Relaxed surfaces of TiMoGa6 (I41/amd)

Miller indices refer to the conventional cell with roughly a = 5.3 Å, c = 17.2 Å. A slab's termination, or an adsorbate's site, needn't be the most stable one. Unless it was free, the lattice is the bulk crystal's, which may come from another functional.

A (102) slab (48 Ga, 8 Mo and 8 Ti atoms), relaxed in RPBE:
64
Lattice="5.4027 0 0 0 20.5517 0 0 0 21.6514" pbc="T T F"
Ga 0 0.816 7.025
Ga 0 5.917 6.996
Ga 0 11.24 7.066
Ga 0 16.445 7.106
Ga 1.371 3.46 7.326
Ga 4.032 3.46 7.326
Ga 1.4 8.578 7.293
Ga 4.003 8.578 7.293
Ga 1.421 13.716 7.269
Ga 3.981 13.716 7.269
Ga 1.403 18.906 7.275
Ga 3.999 18.906 7.275
Ti 2.701 0.822 7.49
Ti 2.701 5.929 7.46
Mo 2.701 11.096 7.617
Mo 2.701 16.223 7.64
Ti 0 9.711 9.54
Ti 0 14.888 9.525
Ga 1.331 1.983 9.632
Ga 4.072 1.983 9.632
Ga 1.333 7.105 9.617
Ga 4.07 7.105 9.617
Ga 2.701 4.509 9.717
Mo 0 4.583 9.7
Ga 2.701 9.65 9.718
Ga 1.329 12.267 9.651
Ga 4.074 12.267 9.651
Ga 2.701 14.747 9.709
Ga 1.337 17.421 9.659
Ga 4.066 17.421 9.659
Ga 2.701 19.868 9.697
Mo 0 20.041 9.7
Ga 0 3.258 11.934
Ga 0 8.398 11.934
Ga 0 18.712 11.942
Ga 1.373 0.64 12
Ga 4.03 0.64 12
Ga 1.369 5.802 12.035
Ga 4.034 5.802 12.035
Mo 2.701 8.324 11.952
Ga 1.37 10.924 12.02
Ga 4.032 10.924 12.02
Mo 2.701 13.418 11.952
Ga 0 13.59 11.955
Ga 1.365 16.038 11.992
Ga 4.038 16.038 11.992
Ti 2.701 3.196 12.111
Ti 2.701 18.571 12.127
Mo 0 1.811 14.035
Mo 0 17.236 14.012
Ti 0 6.978 14.192
Ti 0 12.085 14.161
Ga 1.33 9.447 14.326
Ga 4.072 9.447 14.326
Ga 1.301 4.329 14.359
Ga 4.101 4.329 14.359
Ga 1.298 14.553 14.376
Ga 4.105 14.553 14.376
Ga 1.28 19.743 14.382
Ga 4.123 19.743 14.382
Ga 2.701 17.013 14.545
Ga 2.701 1.667 14.585
Ga 2.701 12.091 14.626
Ga 2.701 6.99 14.655

A (102) slab with CO added as an adsorbate (1 C, 48 Ga, 8 Mo, 1 O and 8 Ti atoms), relaxed in RPBE with the first 32 atoms held:
66
Lattice="5.4027 0 0 0 20.5517 0 0 0 21.6514" pbc="T T F"
Ga 0 5.917 5.746
Ga 0 0.816 5.775
Ga 0 11.24 5.816
Ga 0 16.445 5.856
Ga 1.4 8.578 6.043
Ga 4.003 8.578 6.043
Ga 1.421 13.716 6.019
Ga 3.981 13.716 6.019
Ga 1.403 18.906 6.025
Ga 3.999 18.906 6.025
Ga 1.371 3.46 6.076
Ga 4.032 3.46 6.076
Ti 2.701 0.822 6.24
Ti 2.701 5.929 6.21
Mo 2.701 11.096 6.367
Mo 2.701 16.223 6.39
Ti 0 9.711 8.29
Ti 0 14.888 8.275
Ga 1.331 1.983 8.382
Ga 4.072 1.983 8.382
Mo 0 4.583 8.45
Ga 1.333 7.105 8.367
Ga 4.07 7.105 8.367
Ga 1.329 12.267 8.401
Ga 4.074 12.267 8.401
Ga 1.337 17.421 8.409
Ga 4.066 17.421 8.409
Ga 2.701 19.868 8.447
Mo 0 20.041 8.45
Ga 2.701 4.509 8.467
Ga 2.701 9.65 8.468
Ga 2.701 14.747 8.459
Ga 1.373 0.658 10.726
Ga 4.03 0.658 10.726
Ga 0 3.261 10.693
Mo 2.701 8.321 10.702
Ga 0 8.391 10.677
Mo 2.701 13.405 10.68
Ga 0 13.6 10.729
Ga 0 18.702 10.694
Ga 1.369 5.799 10.779
Ga 4.034 5.799 10.779
Ga 1.367 10.914 10.753
Ga 4.035 10.914 10.753
Ga 1.368 16.024 10.766
Ga 4.035 16.024 10.766
Ti 2.701 3.2 10.856
Ti 2.701 18.58 10.914
Mo 0 1.802 12.795
Ti 0 6.973 12.938
Ti 0 12.061 12.906
Mo 0 17.283 12.892
Ga 1.302 4.339 13.114
Ga 4.101 4.339 13.114
Ga 1.329 9.433 13.064
Ga 4.074 9.433 13.064
Ga 1.288 19.836 13.075
Ga 4.114 19.836 13.075
Ga 1.313 14.489 13.211
Ga 4.089 14.489 13.211
Ga 2.701 12.036 13.326
Ga 2.701 16.924 13.258
Ga 2.701 1.743 13.367
Ga 2.701 6.982 13.406
C 0 17.419 14.885
O 0 17.497 16.054
